Relaxed structures: I4/mmm In(001) on Pnnm Pd2B(010)

4 cells of In(001) on 3 of Pd2B(010), with [110] along [100]; the film is strained by +0.6% and +0.5% in the plane and −1.0% along its normal. The learned potential PET-MAD placed the film on the substrate, for up to three pairs of terminations. DFT then relaxed up to 6 Å on each side of the interface, with the rest of the substrate held and the rest of the film rigid, and the same atoms of each slab alone.

The interface (B15In20Pd30), relaxed in r2SCAN+rVV10:
65
Lattice="0 4.7016 0 -9.4103 0 0 0 0 36" pbc="T T F"
Pd -7.844 3.557 6.536
Pd -4.707 3.557 6.536
Pd -1.571 3.557 6.536
B -6.275 0.017 7.158
B -3.138 0.017 7.158
B -0.002 0.017 7.158
Pd -7.843 1.192 7.917
Pd -4.707 1.192 7.917
Pd -1.57 1.192 7.917
Pd -6.274 3.529 8.978
Pd -3.138 3.529 8.978
Pd -0.001 3.529 8.978
B -7.845 2.343 9.72
B -4.708 2.343 9.72
B -1.571 2.343 9.72
Pd -6.276 1.194 10.527
Pd -3.139 1.194 10.527
Pd -0.002 1.194 10.527
Pd -7.842 3.541 11.491
Pd -4.705 3.541 11.491
Pd -1.568 3.541 11.491
B -6.274 0 12.29
B -3.137 0 12.29
B 0 0 12.29
Pd -1.568 1.147 13.081
Pd -7.838 1.156 13.075
Pd -4.709 1.156 13.076
Pd -9.399 3.491 14.034
Pd -3.147 3.49 14.033
Pd -6.273 3.511 14.065
B -7.825 2.327 14.835
B -4.72 2.328 14.836
B -1.567 2.345 14.818
Pd -9.402 1.188 15.626
Pd -3.142 1.188 15.626
Pd -6.273 1.167 15.676
Pd -7.856 3.459 16.645
Pd -4.688 3.46 16.645
Pd -1.567 3.554 16.584
B -3.11 0.002 17.35
B -0.023 0.001 17.35
B -6.271 4.598 17.402
Pd -1.567 1.191 18.123
Pd -7.842 0.93 18.282
Pd -4.701 0.934 18.279
In -8.956 3.137 19.406
In -3.566 3.137 19.401
In -6.267 0.839 20.472
In -1.552 0.378 20.643
In -8.545 0.417 22.524
In -3.98 0.414 22.515
In -6.261 2.981 22.478
In -1.561 2.662 22.603
In -6.263 0.261 24.86
In -1.558 0.261 24.86
In -8.616 2.612 24.86
In -3.91 2.612 24.86
In -8.614 0.256 27.194
In -3.909 0.256 27.194
In -6.262 2.607 27.194
In -1.557 2.607 27.194
In -6.262 0.26 29.528
In -1.557 0.26 29.528
In -8.614 2.611 29.528
In -3.909 2.611 29.528

The strained slab of I4/mmm In(001) alone (In20), relaxed in r2SCAN+rVV10:
20
Lattice="0 4.7016 0 -9.4103 0 0 0 0 22.4" pbc="T T F"
In -1.605 0.32 6.528
In -6.294 0.357 6.54
In -8.661 2.682 6.546
In -3.947 2.695 6.546
In -8.653 0.323 8.879
In -3.937 0.323 8.889
In -6.298 2.684 8.878
In -1.594 2.666 8.884
In -6.264 0.325 11.204
In -1.559 0.325 11.204
In -8.616 2.676 11.204
In -3.911 2.676 11.204
In -8.615 0.32 13.537
In -3.91 0.32 13.537
In -6.263 2.671 13.537
In -1.558 2.671 13.537
In -6.263 0.324 15.872
In -1.557 0.324 15.872
In -8.615 2.675 15.872
In -3.91 2.675 15.872
